Relaxed structures: Fm-3m BaS(100) on P3121 GeO2(01-11)

5 cells of BaS(100) on 3 of GeO2(01-11), with [01-3] along [10-1-1]; the film is strained by +3.5% and −0.9% in the plane and −0.2% along its normal. The learned potential PET-MAD placed the film on the substrate, for up to three pairs of terminations. DFT then relaxed up to 6 Å on each side of the interface, with the rest of the substrate held and the rest of the film rigid, and the same atoms of each slab alone.

The interface (30 Ba, 54 Ge, 108 O and 30 S atoms), relaxed in r2SCAN+rVV10:
222
Lattice="7.3912 7.081 0 -7.3912 7.081 0 0 0 51.84" pbc="T T F"
O -3.005 3.822 6.596
O 1.922 3.822 6.596
O -0.541 10.903 6.596
Ge -3.58 3.501 8.112
Ge 1.347 3.501 8.112
Ge -1.117 10.582 8.112
O -0.381 3.68 8.467
O -2.845 10.761 8.467
O 2.083 10.761 8.467
O 1.713 1.775 8.655
O -0.75 8.856 8.655
O 4.177 8.856 8.655
O -2.898 4.395 9.529
O 2.029 4.395 9.529
O -0.435 11.476 9.529
Ge -1.189 4.542 9.709
Ge 3.739 4.542 9.709
Ge 1.275 11.623 9.709
O -5.645 6.26 9.84
O -0.717 6.26 9.84
O 4.21 6.26 9.84
Ge -6.307 7.843 9.831
Ge -1.38 7.843 9.831
Ge 3.548 7.843 9.831
O -0.584 1.021 10.246
O -3.048 8.102 10.246
O 1.88 8.102 10.246
O -0.722 3.881 11.293
O -3.186 10.962 11.293
O 1.741 10.962 11.293
Ge -3.758 7.559 11.733
Ge 1.17 7.559 11.733
Ge 6.097 7.559 11.733
O -5.463 8.191 11.699
O -0.536 8.191 11.699
O 4.392 8.191 11.699
O -3.541 5.869 11.872
O 1.386 5.869 11.872
O -1.078 12.95 11.872
Ge -4.683 4.695 12.471
Ge 0.244 4.695 12.471
Ge -2.219 11.776 12.471
O -0.559 1.251 13.107
O -3.022 8.332 13.107
O 1.905 8.332 13.107
Ge 1.1 1.782 13.215
O -3.632 3.524 13.224
O 1.296 3.524 13.224
Ge -1.364 8.863 13.215
Ge 3.564 8.863 13.215
O -1.168 10.605 13.224
O -5.665 5.61 13.586
O -0.737 5.61 13.586
O 4.19 5.61 13.586
O -5.665 8.317 14.749
O -0.737 8.317 14.749
O 4.19 8.317 14.749
O -1.168 3.322 15.112
Ge -1.364 5.064 15.121
Ge 3.564 5.064 15.121
O -3.632 10.403 15.112
O 1.296 10.403 15.112
Ge 1.1 12.145 15.121
O -3.022 5.595 15.228
O 1.905 5.595 15.228
O -0.559 12.675 15.228
Ge -2.2 2.137 15.87
Ge -4.664 9.218 15.87
Ge 0.264 9.218 15.87
O -5.486 5.761 16.513
O -0.559 5.761 16.513
O 4.369 5.761 16.513
Ge -3.827 6.292 16.62
Ge 1.1 6.292 16.62
Ge 6.027 6.292 16.62
O -3.632 8.033 16.629
O 1.296 8.033 16.629
O 6.223 8.033 16.629
O 1.726 3.039 16.992
O -0.737 10.12 16.992
O 4.19 10.12 16.992
O -3.201 5.745 18.154
O 1.727 5.745 18.154
O -0.737 12.826 18.154
Ge 1.1 2.492 18.526
O -6.095 7.831 18.517
O -1.168 7.831 18.517
O 3.76 7.831 18.517
Ge -1.364 9.573 18.526
Ge 3.564 9.573 18.526
O -0.559 3.023 18.633
O -3.022 10.104 18.633
O 1.905 10.104 18.633
Ge -2.2 6.647 19.276
Ge 2.727 6.646 19.276
Ge 0.264 13.728 19.276
O -3.022 3.189 19.918
O 1.905 3.189 19.918
O -0.559 10.27 19.918
Ge -1.364 3.72 20.026
Ge 3.564 3.72 20.026
O -1.168 5.462 20.034
O 3.76 5.462 20.034
Ge 1.1 10.801 20.026
O 1.296 12.543 20.034
O -3.201 7.548 20.397
O 1.727 7.548 20.397
O 6.654 7.548 20.397
O -0.737 3.173 21.559
O -3.201 10.254 21.559
O 1.727 10.254 21.559
O -3.632 5.26 21.922
O 1.296 5.26 21.922
Ge -3.827 7.001 21.931
Ge 1.1 7.001 21.931
Ge 6.027 7.001 21.931
O -1.168 12.341 21.922
O -5.486 7.532 22.039
O -0.559 7.532 22.039
O 4.369 7.532 22.039
Ge -2.141 11.104 22.649
Ge 0.232 4.09 22.702
Ge 2.756 11.121 22.675
O -0.559 0.629 23.311
O 1.327 2.897 23.345
O 1.955 7.703 23.3
O -3.036 7.853 23.252
O -1.062 9.946 23.347
Ge 1.091 1.176 23.407
Ge -1.318 8.222 23.435
O 3.82 9.961 23.414
Ge 3.607 8.218 23.488
O -0.929 4.784 23.838
O 4.308 4.831 23.875
O 1.774 11.917 23.901
O -0.552 7.606 24.826
O -5.686 7.769 24.954
O 1.877 4.801 25.143
O 4.236 7.784 25.071
Ge 3.496 4.204 25.28
Ge -1.439 4.214 25.421
Ge 1.246 11.244 25.421
O -0.89 2.533 25.515
O -3.143 6.528 25.501
O -3.478 9.595 25.554
O -0.507 11.356 25.617
Ge -4.14 7.98 25.718
O 1.512 9.569 25.712
O -3.037 4.085 26.142
O 6.635 6.961 26.212
Ge 5.502 8.334 26.177
Ge 0.046 8.442 26.312
O 4.339 5.026 26.632
O -0.583 5.177 26.624
Ge 1.164 5.572 26.584
O 1.461 7.266 26.581
Ge -1.341 12.466 26.617
O 1.899 12.139 26.811
Ge -3.752 5.595 26.938
O -4.33 7.474 27.411
O 1.775 4.654 27.879
S 5.143 8.486 28.348
Ba 2.216 9.508 28.441
O -1.038 12.43 28.402
Ba -6.326 6.968 29.031
S -3.377 5.207 29.118
Ba -2.23 8.259 29.198
Ba -0.276 4.114 29.282
Ba 3.583 5.382 29.348
S -0.559 11.029 29.299
S 0.669 7.147 29.681
S 2.418 2.48 29.769
S -6.593 6.858 32.434
S -0.675 4.046 32.525
Ba -3.587 5.471 32.528
S -2.121 8.303 32.55
S 3.869 5.513 32.552
Ba 0.848 6.957 32.607
Ba 5.27 8.329 32.628
S 2.403 9.763 32.552
Ba -0.588 11.114 32.569
Ba 2.338 2.622 32.662
S 2.332 2.65 35.743
Ba -0.624 4.066 35.743
S -3.581 5.482 35.743
Ba 3.81 5.482 35.743
Ba -6.537 6.898 35.743
S 0.854 6.898 35.743
Ba -2.103 8.315 35.743
S 5.289 8.315 35.743
Ba 2.332 9.731 35.743
S -0.624 11.147 35.743
Ba 2.332 2.65 38.93
S -0.624 4.066 38.93
Ba -3.581 5.482 38.93
S 3.81 5.482 38.93
S -6.537 6.898 38.93
Ba 0.854 6.898 38.93
S -2.103 8.315 38.93
Ba 5.289 8.315 38.93
S 2.332 9.731 38.93
Ba -0.624 11.147 38.93
S 2.333 2.653 42.131
Ba -0.63 4.07 42.124
S -3.58 5.486 42.131
Ba 3.804 5.486 42.124
Ba -6.543 6.902 42.124
S 0.855 6.902 42.131
Ba -2.109 8.319 42.124
S 5.289 8.318 42.131
Ba 2.326 9.735 42.124
S -0.624 11.15 42.131
Ba 2.329 2.647 45.239
S -0.627 4.064 45.242
Ba -3.584 5.479 45.239
S 3.808 5.48 45.242
S -6.54 6.897 45.242
Ba 0.851 6.895 45.239
S -2.105 8.313 45.242
Ba 5.285 8.312 45.239
S 2.33 9.729 45.242
Ba -0.628 11.144 45.239

The strained slab of Fm-3m BaS(100) alone (30 Ba and 30 S atoms), relaxed in r2SCAN+rVV10:
60
Lattice="7.3912 7.081 0 -7.3912 7.081 0 0 0 30.24" pbc="T T F"
S 2.342 2.652 7.212
Ba -0.614 4.067 7.211
S -3.573 5.483 7.212
Ba 3.816 5.485 7.214
Ba -6.529 6.897 7.211
S 0.863 6.901 7.216
Ba -2.1 8.316 7.212
S 5.299 8.318 7.215
Ba 2.336 9.733 7.213
S -0.615 11.149 7.212
Ba 2.337 2.658 10.334
S -0.622 4.075 10.323
Ba -3.573 5.489 10.333
S 3.814 5.493 10.325
S -6.534 6.909 10.326
Ba 0.858 6.907 10.333
S -2.099 8.325 10.327
Ba 5.294 8.322 10.335
S 2.335 9.74 10.322
Ba -0.619 11.155 10.335
S 2.338 2.659 13.531
Ba -0.619 4.076 13.531
S -3.575 5.492 13.531
Ba 3.816 5.492 13.531
Ba -6.532 6.908 13.531
S 0.859 6.908 13.531
Ba -2.097 8.324 13.531
S 5.294 8.324 13.531
Ba 2.338 9.74 13.531
S -0.619 11.157 13.531
Ba 2.338 2.659 16.717
S -0.619 4.076 16.717
Ba -3.575 5.492 16.717
S 3.816 5.492 16.717
S -6.532 6.908 16.717
Ba 0.859 6.908 16.717
S -2.097 8.324 16.717
Ba 5.294 8.324 16.717
S 2.338 9.74 16.717
Ba -0.619 11.157 16.717
S 2.338 2.663 19.919
Ba -0.625 4.08 19.912
S -3.575 5.495 19.919
Ba 3.81 5.496 19.912
Ba -6.538 6.912 19.912
S 0.86 6.911 19.919
Ba -2.103 8.328 19.912
S 5.295 8.328 19.919
Ba 2.332 9.744 19.912
S -0.618 11.16 19.919
Ba 2.334 2.656 23.027
S -0.621 4.074 23.029
Ba -3.579 5.489 23.027
S 3.813 5.49 23.029
S -6.534 6.906 23.029
Ba 0.856 6.905 23.027
S -2.099 8.322 23.029
Ba 5.291 8.321 23.027
S 2.335 9.739 23.029
Ba -0.622 11.154 23.027
